Relaxed structures from a DFT study of WCl6 adsorbed on α-cristobalite SiO2(101) with 4.9 single silanols per nm²

They can include metastable forms and reference structures, such as a clean host or a free molecule. Learned potentials proposed many of the starting structures, and made any amorphous part.

A slab (Cl6H16O64Si32W), relaxed in r2SCAN+rVV10 with the first 40 atoms held:
119
Lattice="12.8567 0 0 -2.0524 12.6918 0 0 0 29" pbc="T T F"
H 7.08 2.814 5
H 3.353 5.987 5
H -0.375 9.16 5
H 8.755 12.333 5
H 1.73 0.184 5.474
H 10.859 3.357 5.474
H 7.132 6.53 5.474
H 3.405 9.703 5.474
O 5.86 1.102 6.332
O 2.133 4.275 6.332
O 11.262 7.448 6.332
O 7.535 10.621 6.332
Si 6.589 2.542 6.355
Si 2.862 5.715 6.355
Si -0.866 8.888 6.355
Si 8.264 12.061 6.355
Si 2.254 0.294 6.843
O 9.267 0.518 6.773
Si 11.383 3.467 6.843
O 5.539 3.691 6.773
Si 7.656 6.64 6.843
O 1.812 6.864 6.773
Si 3.929 9.813 6.843
O 10.941 10.037 6.773
O 0 2.816 6.898
O 9.129 5.989 6.898
O 5.402 9.162 6.898
O 1.675 12.335 6.898
Si 5.232 0.017 7.345
O 2.383 1.84 7.29
Si 1.505 3.19 7.345
O 11.512 5.013 7.29
Si 10.634 6.363 7.345
O 7.785 8.186 7.29
Si 6.907 9.536 7.345
O 4.058 11.358 7.29
O 7.806 2.577 7.414
O 4.078 5.75 7.414
O 0.351 8.923 7.414
O 9.48 12.096 7.414
Si 9.107 1.719 7.853
O 10.408 2.676 7.863
Si 5.378 4.892 7.855
O 6.68 5.846 7.864
Si 1.651 8.069 7.851
O 2.955 9.021 7.864
Si 10.775 11.237 7.851
O -0.774 12.187 7.866
O 5.26 0.627 8.838
O 1.53 3.825 8.827
O 10.665 6.999 8.825
O 6.927 10.172 8.826
O 10.53 10.664 9.34
O 8.927 1.151 9.353
O 5.184 4.331 9.359
O 1.458 7.52 9.358
O 0.119 2.103 10.224
O 9.198 5.316 10.21
O 5.484 8.496 10.24
Si 4.609 0.376 10.291
Si 0.867 3.539 10.265
Si 9.985 6.731 10.257
Si 6.266 9.918 10.27
O 1.742 11.664 10.267
O 3.598 1.596 10.615
O -0.186 4.716 10.609
O 8.963 7.93 10.597
O 5.247 11.117 10.618
Si 9.4 1.356 10.89
Si 5.656 4.526 10.898
Si 1.92 7.692 10.899
Si 11.04 10.828 10.866
O -0.344 10.188 11.006
O 10.875 0.748 11.132
O 7.13 3.918 11.132
O 3.399 7.098 11.132
O 9.514 2.921 11.277
O 5.767 6.088 11.298
O -1.679 12.382 11.286
O 5.763 0.381 11.421
Si 12.428 1.088 11.374
O 2.026 3.576 11.393
Si 8.677 4.296 11.365
O 11.14 6.727 11.392
Si 4.944 7.474 11.383
O 2.006 9.241 11.365
O 7.433 9.925 11.39
Si 1.167 10.624 11.368
Si -0.399 5.857 11.74
O 8.346 0.579 11.828
Si 3.351 2.719 11.756
O 4.609 3.733 11.843
O 0.877 6.845 11.798
Si 8.739 9.046 11.752
O 10.021 10.03 11.838
Si 5.052 12.234 11.784
O -0.193 1.794 12.826
O 8.896 5.016 12.815
O 5.133 8.182 12.841
O 1.288 11.399 12.794
H 0.712 1.745 13.167
O 3.006 1.995 13.173
H 9.79 4.952 13.177
O -0.719 5.156 13.176
H 6.032 8.182 13.197
O 8.399 8.311 13.164
H 4.837 10.565 13.249
O 4.896 11.526 13.229
H 3.387 1.122 13.319
H -0.385 4.261 13.312
H 8.697 7.399 13.267
H 1.524 10.885 13.576
Cl -0.201 8.58 14.236
Cl 2.372 6.573 14.535
Cl 2.655 9.707 15.254
W 1.241 7.981 15.918
Cl -0.158 6.293 16.531
Cl 0.16 9.433 17.327
Cl 2.692 7.488 17.616

A slab (Cl6H16O64Si32W), relaxed in r2SCAN+rVV10 with the first 40 atoms held:
119
Lattice="12.8567 0 0 -2.0524 12.6918 0 0 0 29" pbc="T T F"
H 7.08 2.814 5
H 3.353 5.987 5
H -0.375 9.16 5
H 8.755 12.333 5
H 1.73 0.184 5.474
H 10.859 3.357 5.474
H 7.132 6.53 5.474
H 3.405 9.703 5.474
O 5.86 1.102 6.332
O 2.133 4.275 6.332
O 11.262 7.448 6.332
O 7.535 10.621 6.332
Si 6.589 2.542 6.355
Si 2.862 5.715 6.355
Si -0.866 8.888 6.355
Si 8.264 12.061 6.355
Si 2.254 0.294 6.843
O 9.267 0.518 6.773
Si 11.383 3.467 6.843
O 5.539 3.691 6.773
Si 7.656 6.64 6.843
O 1.812 6.864 6.773
Si 3.929 9.813 6.843
O 10.941 10.037 6.773
O 0 2.816 6.898
O 9.129 5.989 6.898
O 5.402 9.162 6.898
O 1.675 12.335 6.898
Si 5.232 0.017 7.345
O 2.383 1.84 7.29
Si 1.505 3.19 7.345
O 11.512 5.013 7.29
Si 10.634 6.363 7.345
O 7.785 8.186 7.29
Si 6.907 9.536 7.345
O 4.058 11.358 7.29
O 7.806 2.577 7.414
O 4.078 5.75 7.414
O 0.351 8.923 7.414
O 9.48 12.096 7.414
Si 9.105 1.719 7.855
O 10.408 2.673 7.864
Si 5.379 4.896 7.851
O 6.682 5.848 7.864
Si 1.646 8.064 7.851
O 2.954 9.014 7.866
Si 10.781 11.238 7.853
O -0.774 12.195 7.863
O 5.257 0.651 8.827
O 1.537 3.826 8.825
O 10.655 7 8.825
O 6.933 10.146 8.839
O 1.403 7.491 9.341
O 8.911 1.157 9.359
O 5.185 4.346 9.357
O 10.601 10.671 9.353
O 0.069 2.142 10.21
O 9.212 5.323 10.24
O 1.795 11.621 10.225
Si 4.595 0.366 10.265
Si 0.856 3.557 10.257
Si 9.994 6.744 10.27
O 5.47 8.491 10.27
Si 6.284 9.895 10.292
O 3.541 1.542 10.61
O -0.166 4.756 10.598
O 8.974 7.943 10.618
O 5.273 11.114 10.618
Si 9.384 1.353 10.897
Si 5.649 4.517 10.898
Si 1.912 7.654 10.867
Si 11.076 10.874 10.89
O 3.384 7.015 11.01
O 10.858 0.744 11.131
O 7.128 3.922 11.129
O -0.306 10.266 11.131
O 9.495 2.915 11.297
O 2.049 9.208 11.288
O -1.667 12.439 11.278
O 5.754 0.404 11.394
Si 12.405 1.122 11.365
O 2.011 3.554 11.393
Si 8.672 4.3 11.381
O 5.736 6.066 11.364
O 11.16 6.752 11.389
Si 4.896 7.449 11.371
O 7.439 9.9 11.421
Si 1.247 10.607 11.375
Si 3.329 2.683 11.74
O 8.337 0.56 11.843
O 4.605 3.671 11.797
Si -0.39 5.873 11.752
O 0.892 6.856 11.839
Si 8.78 9.061 11.784
O 10.022 10.097 11.828
Si 5.027 12.238 11.757
O -0.234 1.841 12.816
O 8.86 5.008 12.84
O 5.02 8.219 12.8
O 1.481 11.314 12.827
H 0.659 1.776 13.179
O 3.011 1.983 13.178
H 9.759 5.007 13.196
O -0.733 5.137 13.163
H 8.569 7.391 13.248
O 8.623 8.352 13.228
H 2.385 11.265 13.168
O 4.681 11.517 13.176
H 3.345 1.089 13.312
H -0.435 4.226 13.267
H 5.065 10.645 13.326
H 5.277 7.704 13.574
Cl 3.562 5.381 14.257
Cl 6.136 3.369 14.505
Cl 6.43 6.504 15.232
W 5.029 4.772 15.912
Cl 3.64 3.081 16.539
Cl 3.97 6.215 17.347
Cl 6.511 4.273 17.582

A slab (Cl6H16O64Si32W), relaxed in r2SCAN+rVV10 with the first 40 atoms held:
119
Lattice="12.8567 0 0 -2.0524 12.6918 0 0 0 29" pbc="T T F"
H 7.08 2.814 5
H 3.353 5.987 5
H -0.375 9.16 5
H 8.755 12.333 5
H 1.73 0.184 5.474
H 10.859 3.357 5.474
H 7.132 6.53 5.474
H 3.405 9.703 5.474
O 5.86 1.102 6.332
O 2.133 4.275 6.332
O 11.262 7.448 6.332
O 7.535 10.621 6.332
Si 6.589 2.542 6.355
Si 2.862 5.715 6.355
Si -0.866 8.888 6.355
Si 8.264 12.061 6.355
Si 2.254 0.294 6.843
O 9.267 0.518 6.773
Si 11.383 3.467 6.843
O 5.539 3.691 6.773
Si 7.656 6.64 6.843
O 1.812 6.864 6.773
Si 3.929 9.813 6.843
O 10.941 10.037 6.773
O 0 2.816 6.898
O 9.129 5.989 6.898
O 5.402 9.162 6.898
O 1.675 12.335 6.898
Si 5.232 0.017 7.345
O 2.383 1.84 7.29
Si 1.505 3.19 7.345
O 11.512 5.013 7.29
Si 10.634 6.363 7.345
O 7.785 8.186 7.29
Si 6.907 9.536 7.345
O 4.058 11.358 7.29
O 7.806 2.577 7.414
O 4.078 5.75 7.414
O 0.351 8.923 7.414
O 9.48 12.096 7.414
Si 9.105 1.719 7.855
O 10.408 2.673 7.864
Si 5.379 4.896 7.851
O 6.682 5.848 7.864
Si 1.646 8.064 7.851
O 2.954 9.014 7.866
Si 10.781 11.238 7.853
O -0.774 12.195 7.863
O 5.257 0.651 8.827
O 1.536 3.827 8.825
O 10.654 6.998 8.826
O 6.934 10.146 8.838
O 1.402 7.491 9.341
O 8.911 1.157 9.359
O 5.185 4.346 9.357
O 10.602 10.671 9.353
O 0.068 2.143 10.21
O 9.211 5.324 10.243
O 1.795 11.621 10.225
Si 4.595 0.366 10.265
Si 0.856 3.558 10.257
Si 9.994 6.745 10.271
O 5.471 8.491 10.269
Si 6.285 9.895 10.292
O 3.541 1.542 10.61
O -0.166 4.757 10.597
O 8.975 7.945 10.618
O 5.273 11.114 10.617
Si 9.384 1.353 10.898
Si 5.648 4.518 10.898
Si 1.912 7.655 10.867
Si 11.076 10.875 10.89
O 3.384 7.015 11.009
O 10.858 0.745 11.131
O 7.127 3.922 11.13
O -0.306 10.267 11.131
O 9.495 2.915 11.298
O 2.049 9.209 11.287
O -1.666 12.441 11.277
O 5.754 0.404 11.393
Si 12.405 1.123 11.365
O 2.011 3.555 11.392
Si 8.671 4.3 11.383
O 5.735 6.066 11.365
O 11.161 6.752 11.39
Si 4.896 7.45 11.37
O 7.439 9.9 11.421
Si 1.247 10.607 11.375
Si 3.328 2.684 11.739
O 8.337 0.56 11.843
O 4.605 3.671 11.797
Si -0.39 5.873 11.752
O 0.893 6.857 11.839
Si 8.781 9.062 11.785
O 10.022 10.099 11.829
Si 5.027 12.238 11.757
O -0.233 1.842 12.815
O 8.856 5.005 12.843
O 5.021 8.223 12.796
O 1.482 11.313 12.827
H 0.661 1.778 13.178
O 3.007 1.984 13.176
H 9.755 5.008 13.2
O -0.73 5.138 13.164
H 8.56 7.394 13.25
O 8.628 8.354 13.23
H 2.386 11.266 13.167
O 4.681 11.516 13.175
H 3.344 1.091 13.313
H -0.435 4.225 13.266
H 5.065 10.644 13.324
H 5.254 7.707 13.577
Cl 3.515 5.405 14.224
Cl 6.078 3.388 14.537
Cl 6.37 6.521 15.258
W 4.944 4.8 15.914
Cl 3.536 3.117 16.519
Cl 3.862 6.258 17.317
Cl 6.385 4.301 17.62

A slab (Cl6H16O64Si32W), relaxed in r2SCAN+rVV10 with the first 40 atoms held:
119
Lattice="12.8567 0 0 -2.0524 12.6918 0 0 0 29" pbc="T T F"
H 7.08 2.814 5
H 3.353 5.987 5
H -0.375 9.16 5
H 8.755 12.333 5
H 1.73 0.184 5.474
H 10.859 3.357 5.474
H 7.132 6.53 5.474
H 3.405 9.703 5.474
O 5.86 1.102 6.332
O 2.133 4.275 6.332
O 11.262 7.448 6.332
O 7.535 10.621 6.332
Si 6.589 2.542 6.355
Si 2.862 5.715 6.355
Si -0.866 8.888 6.355
Si 8.264 12.061 6.355
Si 2.254 0.294 6.843
O 9.267 0.518 6.773
Si 11.383 3.467 6.843
O 5.539 3.691 6.773
Si 7.656 6.64 6.843
O 1.812 6.864 6.773
Si 3.929 9.813 6.843
O 10.941 10.037 6.773
O 0 2.816 6.898
O 9.129 5.989 6.898
O 5.402 9.162 6.898
O 1.675 12.335 6.898
Si 5.232 0.017 7.345
O 2.383 1.84 7.29
Si 1.505 3.19 7.345
O 11.512 5.013 7.29
Si 10.634 6.363 7.345
O 7.785 8.186 7.29
Si 6.907 9.536 7.345
O 4.058 11.358 7.29
O 7.806 2.577 7.414
O 4.078 5.75 7.414
O 0.351 8.923 7.414
O 9.48 12.096 7.414
Si 9.107 1.719 7.853
O 10.408 2.676 7.863
Si 5.378 4.892 7.855
O 6.68 5.846 7.864
Si 1.651 8.069 7.851
O 2.955 9.021 7.864
Si 10.775 11.237 7.851
O -0.774 12.187 7.866
O 5.259 0.627 8.838
O 1.529 3.824 8.827
O 10.665 6.999 8.825
O 6.928 10.172 8.825
O 10.531 10.664 9.341
O 8.927 1.151 9.353
O 5.183 4.33 9.359
O 1.458 7.519 9.357
O 0.119 2.102 10.225
O 9.198 5.315 10.211
O 5.485 8.495 10.24
Si 4.609 0.376 10.292
Si 0.867 3.539 10.265
Si 9.985 6.73 10.257
Si 6.266 9.917 10.27
O 1.743 11.663 10.269
O 3.597 1.595 10.616
O -0.187 4.715 10.61
O 8.963 7.929 10.598
O 5.246 11.116 10.617
Si 9.4 1.355 10.89
Si 5.656 4.526 10.898
Si 1.921 7.691 10.898
Si 11.041 10.827 10.867
O -0.344 10.188 11.008
O 10.875 0.747 11.131
O 7.13 3.917 11.131
O 3.4 7.096 11.13
O 9.514 2.92 11.278
O 5.767 6.087 11.299
O -1.679 12.381 11.287
O 5.764 0.381 11.421
Si 12.428 1.088 11.375
O 2.026 3.576 11.393
Si 8.677 4.295 11.365
O 11.14 6.727 11.392
Si 4.945 7.473 11.382
O 2.007 9.239 11.365
O 7.433 9.925 11.39
Si 1.168 10.622 11.37
Si -0.399 5.857 11.74
O 8.347 0.577 11.828
Si 3.351 2.718 11.756
O 4.609 3.732 11.843
O 0.878 6.844 11.797
Si 8.739 9.046 11.752
O 10.021 10.029 11.838
Si 5.052 12.233 11.784
O -0.194 1.794 12.827
O 8.895 5.014 12.816
O 5.132 8.181 12.841
O 1.291 11.394 12.798
H 0.71 1.746 13.168
O 3.005 1.996 13.174
H 9.789 4.949 13.179
O -0.718 5.157 13.177
H 6.031 8.181 13.197
O 8.396 8.311 13.163
H 4.843 10.562 13.248
O 4.894 11.524 13.228
H 3.386 1.122 13.321
H -0.383 4.263 13.313
H 8.695 7.399 13.268
H 1.546 10.88 13.573
Cl -0.177 8.565 14.245
Cl 2.396 6.552 14.512
Cl 2.687 9.687 15.238
W 1.28 7.958 15.91
Cl -0.114 6.268 16.531
Cl 0.213 9.404 17.336
Cl 2.75 7.46 17.591
